Relaxed structures from a DFT study of these cases:
- tetrakis(dimethylamido)hafnium adsorbed on a full inhibitor layer of butanethiol (bound by BuSH → C4H9S* + H*; 5.1 per nm²) on bare C54-TiSi2(001)
- the reaction Hf(NMe2)4 → C8H23HfN4* + H* (by C-H scission; Hf(NMe2)4 = tetrakis(dimethylamido)hafnium) at a full inhibitor layer of butanethiol (bound by BuSH → C4H9S* + H*; 5.1 per nm²) on bare C54-TiSi2(001)
- the reaction Hf(NMe2)4 → Hf(NMe2)3* + NMe2* (Hf(NMe2)4 = tetrakis(dimethylamido)hafnium) at a full inhibitor layer of butanethiol (bound by BuSH → C4H9S* + H*; 5.1 per nm²) on bare C54-TiSi2(001)
- the reaction [C4H9S]* + Hf(NMe2)4 → NMe2* + [C4H9S]Hf(NMe2)3 (Hf(NMe2)4 = tetrakis(dimethylamido)hafnium) at a full inhibitor layer of butanethiol (bound by BuSH → C4H9S* + H*; 5.1 per nm²) on bare C54-TiSi2(001)
- tetrakis(dimethylamido)hafnium adsorbed on a full inhibitor layer of butanethiol (bound by BuSH → C4H9S* + H*; 5.1 per nm²), less one molecule per cell, on bare C54-TiSi2(001)
- the reaction [C4H9S]* + Hf(NMe2)4 → NMe2* + [C4H9S]Hf(NMe2)3 (Hf(NMe2)4 = tetrakis(dimethylamido)hafnium) at a full inhibitor layer of butanethiol (bound by BuSH → C4H9S* + H*; 5.1 per nm²), less one molecule per cell, on bare C54-TiSi2(001)
- the reaction Hf(NMe2)4 → C8H23HfN4* + H* (by C-H scission; Hf(NMe2)4 = tetrakis(dimethylamido)hafnium) at a full inhibitor layer of butanethiol (bound by BuSH → C4H9S* + H*; 5.1 per nm²), less one molecule per cell, on bare C54-TiSi2(001)

They can include metastable forms and reference structures, such as a clean host or a free molecule. Learned potentials proposed many of the starting structures, and made any amorphous part.

A slab (C28H70S7Si64Ti32), relaxed in r2SCAN+rVV10 with the first 48 atoms held:
201
Lattice="12.5473 0 0 -1.763 12.492 0 0 0 27.5" pbc="T T F"
Si 4.962 0.254 6
Ti 2.242 0.781 6
Si 12.07 1.307 6
Si 9.447 1.816 6
Ti 6.727 2.342 6
Si 4.008 2.869 6
Si 1.384 3.377 6
Ti 11.212 3.904 6
Si 8.493 4.43 6
Si 5.869 4.939 6
Ti 3.15 5.465 6
Si 0.43 5.992 6
Si 10.354 6.5 6
Ti 7.634 7.027 6
Si 4.915 7.553 6
Si 2.292 8.062 6
Ti -0.428 8.588 6
Si 9.4 9.115 6
Si 6.776 9.623 6
Ti 4.057 10.15 6
Si 1.338 10.676 6
Si -1.286 11.184 6
Ti 8.542 11.711 6
Si 5.822 12.238 6
Ti 0 0 8.127
Si 9.828 0.527 8.127
Si 7.204 1.035 8.127
Ti 4.485 1.562 8.127
Si 1.765 2.088 8.127
Si 11.689 2.596 8.127
Ti 8.97 3.123 8.127
Si 6.25 3.65 8.127
Si 3.627 4.158 8.127
Ti 0.907 4.684 8.127
Si 10.735 5.211 8.127
Si 8.112 5.719 8.127
Ti 5.392 6.246 8.127
Si 2.673 6.773 8.127
Si 0.049 7.281 8.127
Ti 9.877 7.808 8.127
Si 7.158 8.334 8.127
Si 4.534 8.842 8.127
Ti 1.815 9.369 8.127
Si -0.905 9.896 8.127
Si 9.019 10.404 8.127
Ti 6.299 10.931 8.127
Si 3.58 11.457 8.127
Si 0.956 11.965 8.127
Si 0 3.639 10.242
Ti 3.606 7.807 10.247
Si 5.321 9.848 10.222
Si 9.881 11.424 10.244
Si 3.571 0.517 10.276
Si 0.923 1.036 10.254
Ti 10.778 1.565 10.309
Si 8.038 2.097 10.263
Si 5.44 2.58 10.305
Ti 2.689 3.16 10.313
Si 9.923 4.158 10.255
Ti 7.22 4.649 10.267
Si 4.493 5.186 10.307
Si 1.828 5.729 10.294
Ti -0.882 6.249 10.293
Si 8.925 6.787 10.259
Si 6.304 7.24 10.259
Si 0.886 8.286 10.255
Si 10.752 8.844 10.257
Si 2.752 10.416 10.309
Ti 0.013 10.938 10.319
Si 7.258 11.991 10.258
Ti 8.055 9.403 10.393
Ti 4.526 12.491 10.392
Si 5.658 11.117 12.194
Si 11.406 0.131 12.286
Si 3.145 1.704 12.294
Si -0.422 4.781 12.286
Si 6.774 5.949 12.296
Si 3.849 6.482 12.347
Si 2.724 8.961 12.296
Si 0.335 9.425 12.295
Ti 8.573 0.854 12.41
Ti 0.448 2.299 12.416
Si 10.313 2.953 12.44
Si 7.763 3.355 12.432
Ti 9.437 5.453 12.443
Si 10.949 7.527 12.411
Ti 5.753 8.502 12.397
Ti 10.295 10.036 12.436
Ti 4.926 3.788 12.484
Si 2.192 4.507 12.526
Ti 1.196 6.971 12.537
Si 8.373 7.964 12.465
Ti 2.308 11.689 12.482
Si -0.374 12.344 12.48
Si 5.896 1.229 12.73
Si 7.934 10.953 12.674
H 5.95 5.178 13.432
H 4.778 7.227 13.469
H 10.535 6.475 13.614
H 7.228 8.39 13.641
H 5.062 0.243 13.717
H 7.187 0.886 13.717
H 5.545 2.451 13.693
S 4.083 9.999 13.727
S 11.483 2.208 14.411
S 0.59 11.507 14.403
S 3.325 3.822 14.465
S 8.503 4.378 14.491
S 8.885 10.111 14.594
H -0.546 8.94 14.848
S 0.646 6.846 14.865
H 2.689 1.312 15.039
H 11.387 4.539 14.991
H 6.82 6.053 15.043
H 3.115 6.147 15.062
H 10.324 11.933 15.302
H 4.749 5.524 15.361
C 11.818 3.657 15.475
H 0.355 3.793 15.502
C 3.685 5.312 15.475
H 8.984 7.102 15.517
C 3.821 9.659 15.524
C 2.455 0.4 15.594
C 7.573 5.506 15.615
C -0.355 8.187 15.614
H 3.743 8.574 15.62
H 8.621 12.304 15.584
C 9.38 11.524 15.663
H 2.864 10.124 15.763
H 11.228 7.743 15.884
H 1.458 0.517 16.031
H 5.908 9.783 16.035
H 5.057 11.32 16.103
H 4.48 0.038 16.191
H 7.06 4.86 16.332
C 8.5 6.499 16.294
C 4.962 10.25 16.33
H 1.339 9.054 16.603
C 3.496 0.134 16.666
H 6.875 7.831 16.742
H 10.157 3.375 16.798
H 9.296 5.968 16.828
C 0.291 8.835 16.828
C 11.248 3.461 16.868
C 3.333 5.106 16.935
H 2.281 4.812 17.023
H -0.19 9.812 16.983
H 10.201 10.165 17.114
C 9.497 11.006 17.087
H 3.722 2.198 17.168
H 1.524 11.672 17.166
H 11.613 2.52 17.293
H 11.359 5.562 17.302
C 7.75 7.417 17.26
H 3.93 4.287 17.352
H 2.921 7.163 17.38
H 8.529 10.604 17.4
H 4.612 6.717 17.546
H 8.391 8.272 17.498
C 3.536 1.258 17.695
C 3.589 6.373 17.742
C 11.627 4.617 17.786
C 4.716 10.065 17.827
H -1.634 12.48 17.768
H 0.17 4.644 17.896
H 0.656 7.047 17.963
H 4.53 9.005 18.035
H 11 0.418 18.051
C 0.208 8.034 18.118
H 3.801 10.599 18.106
C 9.943 12.074 18.079
H 2.549 1.358 18.163
H 5.589 0.944 18.312
H 6.699 5.856 18.365
H -0.847 7.857 18.364
H 6.132 11.592 18.449
H 6.775 9.95 18.481
C 7.322 6.733 18.554
C 5.884 10.551 18.674
C 4.597 1.034 18.763
H 9.88 4.496 19.061
H 8.195 6.402 19.123
H 1.961 8.894 19.054
C 10.97 4.519 19.154
C 3.396 6.164 19.237
H 6.747 7.409 19.19
H 4.403 0.116 19.324
C 0.899 8.75 19.271
H 0.464 9.74 19.435
H 4.629 1.859 19.476
H 2.371 5.858 19.459
H 10.736 10.679 19.536
C 10.041 11.522 19.494
H 4.064 5.382 19.608
H 11.273 3.605 19.671
H 5.659 10.481 19.739
H 11.234 5.367 19.79
H 3.602 7.075 19.803
H 9.068 11.162 19.839
H 0.824 8.191 20.205
H 10.389 12.278 20.2
